Relaxed structures from a DFT study of Zn on Ti's site at the prismatic ⟨a⟩ edge dislocation in Ti (P63/mmc)

They can include metastable forms and reference structures, such as a clean host or a free molecule. Learned potentials proposed many of the starting structures, and made any amorphous part.

The defect in the dipole's cell (Ti647Zn), relaxed in PBEsol with the first 422 atoms held:
648
Lattice="39.0903 0 0 1.3669 30.2865 0 0 0 9.1859" pbc="T T T"
Ti 32.385 1.411 0.001
Ti 23.411 1.481 0.001
Ti 35.373 1.464 0.001
Ti 38.375 1.549 0.001
Ti 20.424 1.571 0.001
Ti 2.349 1.72 0.001
Ti 17.387 1.731 0.001
Ti 5.351 1.794 0.001
Ti 8.366 1.8 0.001
Ti 11.387 1.804 0.001
Ti 14.396 1.802 0.001
Ti 24.913 3.932 0.001
Ti 27.893 3.876 0.001
Ti 30.874 3.868 0.001
Ti 33.861 3.909 0.001
Ti 21.937 4.013 0.001
Ti 36.849 3.979 0.001
Ti 0.764 4.079 0.001
Ti 18.945 4.115 0.001
Ti 3.854 4.269 0.001
Ti 6.862 4.295 0.001
Ti 9.87 4.295 0.001
Ti 12.877 4.305 0.001
Ti 15.878 4.289 0.001
Ti 26.432 6.398 0.001
Ti 29.382 6.362 0.001
Ti 32.337 6.375 0.001
Ti 35.302 6.436 0.001
Ti 23.477 6.478 0.001
Ti 38.282 6.525 0.001
Ti 2.228 6.642 0.002
Ti 20.506 6.574 0.001
Ti 17.483 6.685 0.001
Ti 5.391 6.898 0.001
Ti 8.375 6.884 0.002
Ti 11.351 6.891 0.001
Ti 14.333 6.92 0.001
Ti 27.943 8.894 0.002
Ti 30.827 8.877 0.002
Ti 33.71 8.913 0.002
Ti 25.071 8.961 0.001
Ti 36.578 9 0.001
Ti 22.211 9.059 0.001
Ti 39.423 9.109 0.001
Ti 19.377 9.171 0.001
Ti 3.113 9.296 0.001
Ti 16.602 9.344 0.001
Ti 5.839 9.607 0.001
Ti 8.523 9.632 0
Ti 11.192 9.638 0.001
Ti 13.875 9.627 0
Ti 35.054 11.508 0.001
Ti 37.869 11.627 0.001
Ti 1.561 11.802 0.001
Ti 18.141 11.864 0.001
Ti 4.327 12.024 0.001
Ti 15.372 12.058 0
Ti 7.117 12.158 0
Ti 9.85 12.176 0
Ti 12.583 12.172 0
Ti 39.161 14.312 0.001
Ti 2.85 14.49 0
Ti 16.836 14.532 0
Ti 5.649 14.619 0
Ti 14.035 14.642 0
Ti 8.451 14.713 0
Ti 11.234 14.721 0
Ti 1.383 16.986 0.001
Ti 4.19 17.102 0
Ti 15.478 17.134 0
Ti 7.008 17.199 0
Ti 12.66 17.216 0
Ti 9.834 17.254 0
Ti 2.712 19.585 0
Ti 5.546 19.679 0
Ti 8.393 19.742 0
Ti 14.098 19.705 0
Ti 11.25 19.751 0
Ti 1.205 22.046 0.001
Ti 4.048 22.139 0
Ti 6.919 22.209 0
Ti 9.806 22.24 0
Ti 12.693 22.23 0
Ti 15.567 22.177 0
Ti 2.381 24.583 0.001
Ti 17.145 24.63 0.001
Ti 5.343 24.656 0.001
Ti 8.299 24.703 0.001
Ti 11.252 24.716 0.001
Ti 14.201 24.69 0
Ti 39.858 26.967 0.001
Ti 3.774 27.076 0.001
Ti 6.763 27.138 0.001
Ti 15.732 27.129 0.001
Ti 9.754 27.17 0.001
Ti 12.748 27.167 0.001
Ti 38.268 29.313 0.001
Ti 2.236 29.48 0.001
Ti 20.234 29.476 0.001
Ti 5.241 29.573 0.001
Ti 8.236 29.614 0.001
Ti 11.249 29.623 0.001
Ti 14.257 29.614 0.001
Ti 17.243 29.571 0.001
Ti 33.896 0.686 2.298
Ti 36.899 0.769 2.298
Ti 0.867 0.935 2.298
Ti 18.854 0.921 2.297
Ti 3.864 1.004 2.298
Ti 6.856 1.041 2.298
Ti 9.875 1.048 2.298
Ti 12.889 1.037 2.298
Ti 15.872 0.995 2.297
Ti 26.385 3.129 2.298
Ti 29.379 3.104 2.298
Ti 32.376 3.125 2.298
Ti 23.403 3.187 2.298
Ti 35.368 3.178 2.298
Ti 20.412 3.292 2.297
Ti 38.373 3.281 2.298
Ti 2.346 3.454 2.298
Ti 5.339 3.489 2.298
Ti 8.357 3.471 2.298
Ti 11.383 3.473 2.298
Ti 14.395 3.491 2.297
Ti 17.376 3.454 2.297
Ti 24.949 5.619 2.298
Ti 27.9 5.572 2.298
Ti 30.854 5.567 2.298
Ti 33.814 5.604 2.298
Ti 22 5.694 2.297
Ti 36.776 5.669 2.298
Ti 0.678 5.772 2.298
Ti 19.022 5.796 2.297
Ti 3.771 5.925 2.298
Ti 6.843 5.861 2.298
Ti 9.865 5.852 2.298
Ti 12.887 5.869 2.298
Ti 15.95 5.94 2.297
Ti 29.377 8.042 2.298
Ti 23.627 8.146 2.298
Ti 26.494 8.072 2.298
Ti 32.266 8.056 2.298
Ti 35.148 8.111 2.298
Ti 20.787 8.239 2.297
Ti 38.002 8.199 2.298
Ti 1.756 8.311 2.298
Ti 7.156 8.42 2.299
Ti 9.861 8.409 2.297
Ti 12.566 8.43 2.298
Ti 17.958 8.35 2.297
Ti 4.507 8.522 2.297
Ti 15.214 8.545 2.297
Ti 33.66 10.571 2.298
Ti 22.278 10.708 2.297
Ti 36.501 10.655 2.298
Ti 19.467 10.822 2.297
Ti 39.325 10.765 2.298
Ti 3.027 10.933 2.298
Ti 8.491 11.031 2.296
Ti 11.216 11.036 2.297
Ti 16.682 10.976 2.297
Ti 5.783 11.106 2.297
Ti 13.925 11.126 2.296
Ti 37.844 13.247 2.298
Ti 1.539 13.408 2.297
Ti 18.159 13.468 2.297
Ti 4.312 13.583 2.297
Ti 15.382 13.616 2.296
Ti 7.101 13.678 2.296
Ti 9.845 13.676 2.296
Ti 12.59 13.691 2.296
Ti 39.16 15.911 2.297
Ti 2.842 16.089 2.297
Ti 16.836 16.133 2.297
Ti 5.642 16.208 2.297
Ti 14.029 16.231 2.296
Ti 8.444 16.283 2.297
Ti 11.225 16.29 2.296
Ti 1.352 18.601 2.297
Ti 4.16 18.729 2.297
Ti 6.988 18.82 2.297
Ti 12.653 18.835 2.297
Ti 15.484 18.76 2.297
Ti 9.82 18.866 2.297
Ti 2.621 21.239 2.297
Ti 5.482 21.335 2.297
Ti 8.358 21.395 2.297
Ti 11.242 21.402 2.297
Ti 14.12 21.357 2.297
Ti 39.953 23.716 2.297
Ti 3.851 23.811 2.297
Ti 15.668 23.847 2.297
Ti 6.816 23.886 2.297
Ti 9.772 23.919 2.297
Ti 12.721 23.905 2.297
Ti 38.375 26.168 2.297
Ti 2.291 26.268 2.297
Ti 5.279 26.346 2.297
Ti 17.201 26.312 2.297
Ti 8.265 26.399 2.297
Ti 11.247 26.414 2.297
Ti 14.226 26.38 2.297
Ti 36.784 28.528 2.297
Ti 39.85 28.698 2.297
Ti 3.764 28.789 2.297
Ti 6.75 28.849 2.297
Ti 15.731 28.833 2.297
Ti 18.706 28.764 2.297
Ti 9.744 28.885 2.297
Ti 12.745 28.879 2.297
Ti 32.385 1.41 4.594
Ti 23.411 1.481 4.594
Ti 35.373 1.464 4.594
Ti 38.375 1.549 4.594
Ti 20.424 1.571 4.594
Ti 2.349 1.72 4.594
Ti 17.387 1.73 4.594
Ti 5.351 1.794 4.594
Ti 8.366 1.8 4.594
Ti 11.387 1.803 4.594
Ti 14.396 1.802 4.594
Ti 24.913 3.932 4.594
Ti 27.893 3.875 4.594
Ti 30.874 3.868 4.594
Ti 33.861 3.909 4.594
Ti 21.937 4.013 4.594
Ti 36.849 3.979 4.594
Ti 0.764 4.079 4.594
Ti 18.945 4.115 4.594
Ti 3.854 4.269 4.594
Ti 6.862 4.295 4.594
Ti 9.87 4.295 4.594
Ti 12.877 4.305 4.594
Ti 15.878 4.289 4.594
Ti 26.432 6.398 4.594
Ti 29.382 6.362 4.594
Ti 32.337 6.375 4.594
Ti 35.302 6.436 4.594
Ti 23.477 6.478 4.594
Ti 38.282 6.525 4.594
Ti 2.228 6.642 4.595
Ti 20.506 6.574 4.594
Ti 17.483 6.685 4.594
Ti 5.39 6.898 4.594
Ti 8.375 6.884 4.595
Ti 11.351 6.89 4.594
Ti 14.332 6.92 4.594
Ti 27.943 8.894 4.594
Ti 30.827 8.877 4.595
Ti 33.71 8.913 4.595
Ti 25.071 8.961 4.594
Ti 36.578 9 4.594
Ti 22.211 9.059 4.594
Ti 39.423 9.109 4.594
Ti 19.377 9.171 4.594
Ti 3.113 9.296 4.594
Ti 16.602 9.344 4.594
Ti 5.839 9.607 4.594
Ti 8.523 9.632 4.593
Ti 11.192 9.638 4.594
Ti 13.875 9.628 4.593
Ti 35.054 11.508 4.594
Ti 37.869 11.626 4.594
Ti 1.561 11.802 4.594
Ti 18.142 11.864 4.594
Ti 4.327 12.024 4.593
Ti 15.372 12.058 4.593
Ti 7.117 12.158 4.593
Ti 9.85 12.176 4.593
Ti 12.583 12.172 4.593
Ti 39.161 14.313 4.594
Ti 2.85 14.49 4.593
Ti 16.836 14.532 4.593
Ti 5.649 14.619 4.593
Ti 14.035 14.642 4.593
Ti 8.451 14.714 4.593
Ti 11.234 14.721 4.593
Ti 1.383 16.986 4.594
Ti 4.19 17.102 4.593
Ti 15.478 17.134 4.593
Ti 7.008 17.199 4.593
Ti 12.66 17.216 4.593
Ti 9.834 17.254 4.593
Ti 2.712 19.585 4.593
Ti 5.546 19.679 4.593
Ti 8.393 19.742 4.593
Ti 14.098 19.705 4.593
Ti 11.25 19.751 4.593
Ti 1.205 22.046 4.594
Ti 4.048 22.139 4.593
Ti 6.919 22.209 4.593
Ti 9.806 22.24 4.593
Ti 12.693 22.23 4.593
Ti 15.567 22.177 4.593
Ti 2.381 24.582 4.593
Ti 17.145 24.63 4.593
Ti 5.343 24.656 4.594
Ti 8.299 24.703 4.593
Ti 11.252 24.716 4.593
Ti 14.201 24.69 4.593
Ti 39.858 26.967 4.594
Ti 3.774 27.076 4.594
Ti 6.763 27.138 4.594
Ti 15.732 27.129 4.594
Ti 9.754 27.17 4.594
Ti 12.748 27.167 4.594
Ti 38.268 29.313 4.594
Ti 2.236 29.48 4.594
Ti 20.234 29.476 4.594
Ti 5.241 29.573 4.594
Ti 8.236 29.614 4.594
Ti 11.249 29.623 4.594
Ti 14.257 29.615 4.594
Ti 17.243 29.571 4.594
Ti 33.896 0.685 6.891
Ti 36.899 0.769 6.89
Ti 0.867 0.935 6.891
Ti 18.854 0.92 6.89
Ti 3.864 1.004 6.89
Ti 6.856 1.041 6.891
Ti 9.875 1.048 6.891
Ti 12.889 1.037 6.89
Ti 15.872 0.995 6.89
Ti 26.385 3.129 6.891
Ti 29.379 3.104 6.891
Ti 32.376 3.125 6.891
Ti 23.403 3.187 6.89
Ti 35.368 3.178 6.891
Ti 20.412 3.292 6.89
Ti 38.373 3.281 6.891
Ti 2.346 3.454 6.891
Ti 5.339 3.489 6.891
Ti 8.357 3.471 6.891
Ti 11.383 3.473 6.891
Ti 14.395 3.491 6.89
Ti 17.376 3.454 6.89
Ti 24.949 5.619 6.891
Ti 27.901 5.572 6.891
Ti 30.854 5.567 6.891
Ti 33.814 5.604 6.891
Ti 22 5.694 6.89
Ti 36.776 5.669 6.891
Ti 0.678 5.773 6.891
Ti 19.022 5.796 6.89
Ti 3.771 5.925 6.891
Ti 6.843 5.861 6.89
Ti 9.865 5.852 6.891
Ti 12.887 5.869 6.891
Ti 15.95 5.94 6.89
Ti 29.377 8.042 6.891
Ti 23.627 8.146 6.891
Ti 26.494 8.072 6.891
Ti 32.266 8.056 6.891
Ti 35.148 8.111 6.891
Ti 20.787 8.239 6.89
Ti 38.002 8.199 6.891
Ti 1.756 8.311 6.891
Ti 7.156 8.42 6.893
Ti 9.861 8.409 6.89
Ti 12.566 8.43 6.89
Ti 17.958 8.35 6.89
Ti 4.507 8.522 6.89
Ti 15.214 8.545 6.89
Ti 33.66 10.571 6.891
Ti 22.278 10.708 6.89
Ti 36.501 10.655 6.891
Ti 19.467 10.822 6.89
Ti 39.325 10.765 6.891
Ti 3.027 10.933 6.891
Ti 8.491 11.031 6.889
Ti 11.216 11.037 6.89
Ti 16.682 10.977 6.89
Ti 5.783 11.106 6.89
Ti 13.925 11.126 6.889
Ti 37.844 13.247 6.891
Ti 1.539 13.408 6.89
Ti 18.159 13.468 6.89
Ti 4.312 13.583 6.89
Ti 15.382 13.616 6.889
Ti 7.101 13.678 6.889
Ti 9.845 13.676 6.89
Ti 12.59 13.691 6.889
Ti 39.16 15.911 6.89
Ti 2.842 16.089 6.89
Ti 16.835 16.133 6.89
Ti 5.642 16.209 6.89
Ti 14.029 16.231 6.89
Ti 8.444 16.283 6.89
Ti 11.226 16.29 6.89
Ti 1.352 18.601 6.89
Ti 4.16 18.729 6.89
Ti 6.988 18.82 6.89
Ti 12.653 18.835 6.89
Ti 15.484 18.76 6.89
Ti 9.82 18.866 6.89
Ti 2.621 21.239 6.89
Ti 5.482 21.335 6.89
Ti 8.358 21.395 6.89
Ti 11.242 21.402 6.89
Ti 14.12 21.357 6.89
Ti 39.953 23.716 6.89
Ti 3.851 23.811 6.89
Ti 15.668 23.847 6.89
Ti 6.816 23.886 6.89
Ti 9.772 23.919 6.89
Ti 12.721 23.905 6.89
Ti 38.375 26.168 6.89
Ti 2.291 26.268 6.89
Ti 5.279 26.346 6.89
Ti 17.201 26.312 6.89
Ti 8.265 26.399 6.89
Ti 11.247 26.414 6.89
Ti 14.226 26.38 6.89
Ti 36.784 28.528 6.89
Ti 39.85 28.698 6.89
Ti 3.764 28.789 6.89
Ti 6.75 28.849 6.89
Ti 15.731 28.832 6.89
Ti 18.706 28.764 6.89
Ti 9.744 28.885 6.89
Ti 12.745 28.879 6.89
Ti 26.392 1.416 0.001
Ti 29.389 1.388 0.002
Ti 29.387 11.424 0.002
Ti 32.223 11.44 0.002
Ti 26.557 11.481 0.002
Ti 23.732 11.575 0.002
Ti 20.92 11.694 0.001
Ti 27.995 14.019 0.006
Ti 33.585 14.039 0.004
Ti 25.196 14.106 -0.001
Ti 36.386 14.143 0.002
Ti 22.393 14.212 0.004
Ti 19.62 14.379 0.003
Ti 26.64 16.637 0.008
Ti 29.383 16.61 0.007
Ti 32.138 16.571 0.003
Ti 23.84 16.722 0.01
Ti 34.922 16.658 0.001
Ti 37.691 16.822 -0.001
Ti 33.458 19.148 0.001
Ti 19.748 19.527 0.002
Ti 38.986 19.468 0.002
Ti 16.929 19.627 0.002
Ti 34.713 21.739 0.018
Ti 24.045 21.825 0.024
Ti 32.054 21.857 0.028
Ti 37.455 21.934 0.002
Ti 21.253 21.994 0.006
Ti 18.42 22.095 0
Ti 26.264 24.37 0.022
Ti 29.295 24.406 0.006
Ti 20.118 24.545 0.004
Ti 38.479 24.48 0.003
Ti 24.748 26.793 0.001
Ti 30.784 26.799 0.005
Ti 33.813 26.784 0.003
Ti 36.803 26.797 0
Ti 21.728 26.924 0.002
Ti 18.72 27.054 0.001
Ti 29.257 29.227 0
Ti 32.28 29.225 0.001
Ti 23.267 29.323 0
Ti 26.251 29.255 0.003
Ti 35.278 29.256 0.001
Ti 28.029 19.289 0.077
Ti 24.873 0.686 2.297
Ti 27.875 0.658 2.298
Ti 30.894 0.657 2.297
Ti 21.882 0.764 2.297
Ti 27.951 10.55 2.298
Ti 30.806 10.535 2.298
Ti 25.109 10.613 2.297
Ti 29.376 13.041 2.297
Ti 26.549 13.106 2.298
Ti 32.202 13.066 2.298
Ti 35.028 13.139 2.298
Ti 23.744 13.204 2.298
Ti 20.938 13.31 2.297
Ti 27.98 15.605 2.298
Ti 30.766 15.56 2.298
Ti 33.574 15.635 2.298
Ti 25.185 15.699 2.298
Ti 36.376 15.743 2.298
Ti 22.383 15.82 2.298
Ti 19.611 15.987 2.297
Ti 29.395 18.14 2.297
Ti 32.11 18.105 2.298
Ti 26.609 18.192 2.298
Ti 34.899 18.218 2.297
Ti 23.85 18.325 2.298
Ti 37.659 18.418 2.297
Ti 21.091 18.506 2.297
Ti 18.3 18.655 2.297
Ti 30.632 20.638 2.299
Ti 33.357 20.645 2.297
Ti 25.437 20.753 2.297
Zn 28.036 20.764 2.296
Ti 36.102 20.917 2.298
Ti 22.649 21.017 2.297
Ti 38.873 21.12 2.297
Ti 19.838 21.176 2.297
Ti 16.988 21.279 2.297
Ti 27.832 23.398 2.297
Ti 30.819 23.41 2.297
Ti 33.778 23.368 2.298
Ti 24.711 23.485 2.298
Ti 36.913 23.6 2.297
Ti 21.648 23.656 2.297
Ti 18.637 23.759 2.297
Ti 26.257 26.001 2.297
Ti 29.255 25.989 2.297
Ti 32.285 25.985 2.297
Ti 35.291 25.987 2.297
Ti 23.212 26.086 2.297
Ti 20.186 26.225 2.297
Ti 24.727 28.513 2.297
Ti 27.741 28.477 2.297
Ti 30.761 28.48 2.297
Ti 33.784 28.476 2.297
Ti 21.705 28.655 2.297
Ti 28.029 19.29 4.516
Ti 26.392 1.417 4.595
Ti 29.39 1.388 4.594
Ti 29.387 11.424 4.594
Ti 32.223 11.44 4.594
Ti 26.557 11.481 4.593
Ti 23.732 11.575 4.593
Ti 20.921 11.694 4.594
Ti 27.995 14.019 4.589
Ti 30.777 13.993 4.597
Ti 33.585 14.039 4.592
Ti 25.196 14.106 4.597
Ti 36.386 14.143 4.594
Ti 22.393 14.212 4.592
Ti 19.62 14.379 4.593
Ti 26.64 16.637 4.588
Ti 29.383 16.61 4.588
Ti 32.138 16.571 4.593
Ti 23.84 16.722 4.586
Ti 34.922 16.658 4.594
Ti 37.691 16.822 4.595
Ti 21.073 16.893 4.597
Ti 18.286 17.035 4.596
Ti 33.458 19.148 4.593
Ti 25.287 19.191 4.612
Ti 30.763 19.199 4.609
Ti 36.203 19.309 4.599
Ti 22.539 19.384 4.605
Ti 19.748 19.527 4.593
Ti 38.986 19.468 4.592
Ti 16.929 19.627 4.593
Ti 34.713 21.739 4.58
Ti 24.044 21.824 4.57
Ti 29.39 21.857 4.617
Ti 32.054 21.857 4.562
Ti 37.455 21.934 4.593
Ti 21.253 21.995 4.588
Ti 18.42 22.095 4.594
Ti 35.376 24.338 4.598
Ti 23.138 24.415 4.601
Ti 26.264 24.371 4.572
Ti 29.294 24.407 4.587
Ti 32.323 24.417 4.597
Ti 20.118 24.545 4.591
Ti 38.479 24.48 4.591
Ti 24.747 26.793 4.594
Ti 27.752 26.794 4.6
Ti 30.784 26.799 4.59
Ti 33.813 26.784 4.592
Ti 36.803 26.797 4.595
Ti 21.729 26.924 4.592
Ti 18.72 27.054 4.594
Ti 29.257 29.227 4.595
Ti 32.28 29.225 4.594
Ti 23.266 29.324 4.595
Ti 26.251 29.256 4.592
Ti 35.279 29.256 4.594
Ti 26.681 21.812 4.704
Ti 24.873 0.683 6.891
Ti 27.878 0.657 6.891
Ti 30.894 0.656 6.891
Ti 21.881 0.763 6.89
Ti 27.95 10.545 6.891
Ti 30.806 10.535 6.891
Ti 25.108 10.613 6.891
Ti 29.374 13.038 6.891
Ti 26.552 13.099 6.891
Ti 32.205 13.067 6.891
Ti 35.027 13.139 6.891
Ti 23.74 13.2 6.891
Ti 20.937 13.311 6.89
Ti 27.977 15.581 6.89
Ti 30.761 15.57 6.891
Ti 33.573 15.624 6.891
Ti 25.186 15.707 6.891
Ti 36.375 15.741 6.891
Ti 22.389 15.809 6.891
Ti 19.611 15.979 6.89
Ti 26.662 18.148 6.891
Ti 29.351 18.113 6.89
Ti 32.118 18.101 6.891
Ti 34.901 18.21 6.89
Ti 23.844 18.28 6.89
Ti 37.664 18.424 6.89
Ti 21.076 18.503 6.891
Ti 18.298 18.66 6.89
Ti 28.065 20.642 6.889
Ti 33.393 20.635 6.889
Ti 25.329 20.735 6.89
Ti 30.74 20.651 6.892
Ti 36.093 20.942 6.891
Ti 22.634 21.047 6.89
Ti 38.87 21.117 6.89
Ti 19.839 21.176 6.89
Ti 16.986 21.278 6.89
Ti 33.762 23.349 6.89
Ti 27.813 23.414 6.89
Ti 30.791 23.38 6.89
Ti 24.767 23.451 6.89
Ti 36.929 23.606 6.89
Ti 21.62 23.654 6.89
Ti 18.633 23.764 6.89
Ti 26.246 25.978 6.89
Ti 29.28 25.981 6.89
Ti 32.284 25.978 6.89
Ti 35.285 25.985 6.89
Ti 23.207 26.09 6.89
Ti 20.187 26.222 6.89
Ti 24.732 28.51 6.89
Ti 27.736 28.477 6.89
Ti 30.764 28.473 6.89
Ti 33.785 28.473 6.89
Ti 21.703 28.653 6.89
Ti 26.681 21.813 9.073
Ti 30.777 13.993 9.184
Ti 21.073 16.893 9.185
Ti 18.286 17.035 9.185
Ti 25.287 19.19 9.169
Ti 30.763 19.198 9.173
Ti 36.203 19.309 9.181
Ti 22.539 19.384 9.176
Ti 29.39 21.856 9.16
Ti 35.376 24.338 9.182
Ti 23.137 24.415 9.18
Ti 32.324 24.416 9.185
Ti 27.752 26.793 9.18
